Relaxed structures: In0.375Ga0.625As0.75P0.25/In0.375Al0.3125Ga0.3125P on GaAs0.8125P0.1875(001)

Each layer is strained to the substrate's lattice, and an alloy is one quasirandom cell.

Bulk In0.375Ga0.625As0.75P0.25, strained in its (001) plane (12 As, 10 Ga, 6 In and 4 P atoms), relaxed in r2SCAN+rVV10:
32
Lattice="7.9352 0 0 0 7.9352 0 0 0 11.8137" pbc="T T T"
In 0.081 0.034 0.647
Ga 0.054 3.932 0.578
In 3.892 0.041 0.735
Ga 3.923 3.928 0.658
As 5.972 3.963 1.988
As 1.969 3.861 2.125
As 5.978 7.927 2.199
P 1.959 0.105 2.32
Ga 1.974 1.981 3.699
In 5.956 2.03 3.738
In 1.978 5.946 3.7
In 5.956 5.896 3.744
As 0.114 1.986 5.256
As 3.85 1.985 5.255
As 0.016 5.953 5.374
As 3.95 5.953 5.377
Ga 0.07 0.036 6.741
Ga 0.041 3.936 6.693
Ga 3.922 3.933 6.712
Ga 3.89 0.037 6.761
As 5.961 3.868 8.043
As 5.962 0.103 8.091
P 1.965 0.005 8.19
As 1.969 3.968 8.154
Ga 1.94 1.97 9.545
Ga 6.002 2.01 9.587
In 5.991 5.931 9.601
Ga 1.94 5.969 9.552
P 0.02 2.057 10.934
As 3.956 2.051 10.931
P 0.126 5.876 11.043
As 3.844 5.885 11.047

Bulk In0.375Al0.3125Ga0.3125P, strained in its (001) plane (5 Al, 5 Ga, 6 In and 16 P atoms), relaxed in r2SCAN+rVV10:
32
Lattice="7.9352 0 0 0 7.9352 0 0 0 11.2102" pbc="T T T"
Al 0.003 4.039 0.689
Al 3.966 4.02 0.705
Ga 3.964 7.857 0.712
In 7.934 7.865 0.699
P 1.993 4.08 2.016
P 5.944 4.085 2.012
P 2.077 7.83 2.128
P 5.852 7.832 2.128
In 2.019 2.02 3.504
In 5.914 2.023 3.504
Ga 2.022 5.92 3.498
Al 5.922 5.922 3.495
P 0.003 5.857 4.77
P 3.97 5.932 4.883
P 0.001 2.084 4.996
P 3.965 1.985 5.102
Al 0.002 4.041 6.294
Ga 3.965 4.025 6.308
Ga 3.964 7.864 6.316
In 7.934 7.869 6.305
P 1.994 4.078 7.624
P 5.942 4.084 7.621
P 2.078 7.832 7.732
P 5.852 7.834 7.731
In 2.022 2.018 9.11
In 5.911 2.022 9.11
Ga 2.024 5.92 9.1
Al 5.918 5.924 9.098
P 0.002 5.853 10.37
P 3.97 5.927 10.489
P 0 2.082 10.601
P 3.965 1.979 10.715

A superlattice of the two layers (8 Al, 19 As, 20 Ga, 20 In and 29 P atoms), relaxed in r2SCAN:
96
Lattice="7.9352 0 0 0 7.9352 0 0 0 34.5365" pbc="T T T"
Ga 0.022 3.989 0.69
Ga 3.947 3.983 0.726
In 0.064 7.912 0.724
In 3.904 7.904 0.726
As 5.959 3.996 2.092
As 1.978 3.912 2.17
As 5.951 7.906 2.249
P 1.985 0.076 2.334
Ga 1.984 1.982 3.689
In 5.945 2.019 3.768
In 5.945 5.912 3.828
In 1.987 5.959 3.764
As 0.123 1.983 5.253
As 3.839 1.985 5.274
As 0.021 5.961 5.415
As 3.943 5.962 5.439
Ga 0.046 3.927 6.702
Ga 3.918 3.927 6.735
Ga 0.074 0.048 6.753
Ga 3.884 0.05 6.79
As 5.965 3.866 8.049
As 5.966 0.108 8.093
P 1.958 0.009 8.2
As 1.965 3.965 8.168
Ga 1.936 1.965 9.544
Ga 6.008 2.008 9.581
In 5.993 5.935 9.599
Ga 1.937 5.974 9.554
As 3.957 2.039 10.903
P 0.022 2.054 10.922
P 0.127 5.883 11.044
As 3.843 5.9 11.038
Ga 0.061 3.926 12.367
Ga 3.918 3.92 12.415
In 0.081 0.045 12.456
In 3.893 0.055 12.546
As 5.958 3.941 13.725
As 1.988 3.839 13.895
As 5.981 0.011 14.004
P 1.958 0.131 14.129
In 1.992 5.934 15.431
Ga 1.993 2.001 15.525
In 5.941 2.062 15.523
In 5.935 5.86 15.46
As 0.096 2.109 17.031
As 0.005 5.827 17.038
As 3.874 1.995 17.093
As 3.954 5.94 17.098
Al 3.943 3.984 18.504
In 0.002 7.926 18.504
Ga 3.951 7.916 18.509
Al 0.026 3.987 18.554
P 5.929 4.036 19.805
P 2.009 4.052 19.856
P 2.076 7.849 19.935
P 5.846 7.864 19.913
Al 5.917 5.918 21.246
In 2.025 2.008 21.338
In 5.908 2.016 21.332
Ga 2.026 5.925 21.287
P 7.929 5.854 22.533
P 3.979 5.933 22.654
P 7.934 2.081 22.803
P 3.967 1.981 22.917
Al 0.001 4.047 24.069
Ga 3.968 4.032 24.087
Ga 3.968 7.854 24.095
In 7.932 7.855 24.079
P 1.994 4.082 25.391
P 5.944 4.087 25.389
P 2.079 7.827 25.494
P 5.852 7.831 25.497
In 2.026 2.015 26.866
In 5.911 2.02 26.862
Ga 2.028 5.924 26.856
Al 5.919 5.927 26.852
P 0.002 5.862 28.1
P 3.975 5.927 28.231
P 7.934 2.068 28.346
P 3.97 1.973 28.471
Al 3.975 4.024 29.649
Al 7.931 4.044 29.601
Ga 3.968 7.844 29.668
In 7.93 7.852 29.655
P 1.975 4.095 30.906
P 5.964 4.106 30.938
P 2.078 7.813 31.073
P 5.853 7.808 31.091
In 2.001 2.044 32.371
In 5.936 2.035 32.393
Ga 2.003 5.889 32.425
Al 5.936 5.9 32.469
P 3.944 5.834 33.793
P 0.027 5.862 33.761
P 0.012 2.074 33.885
P 3.958 2.087 33.917
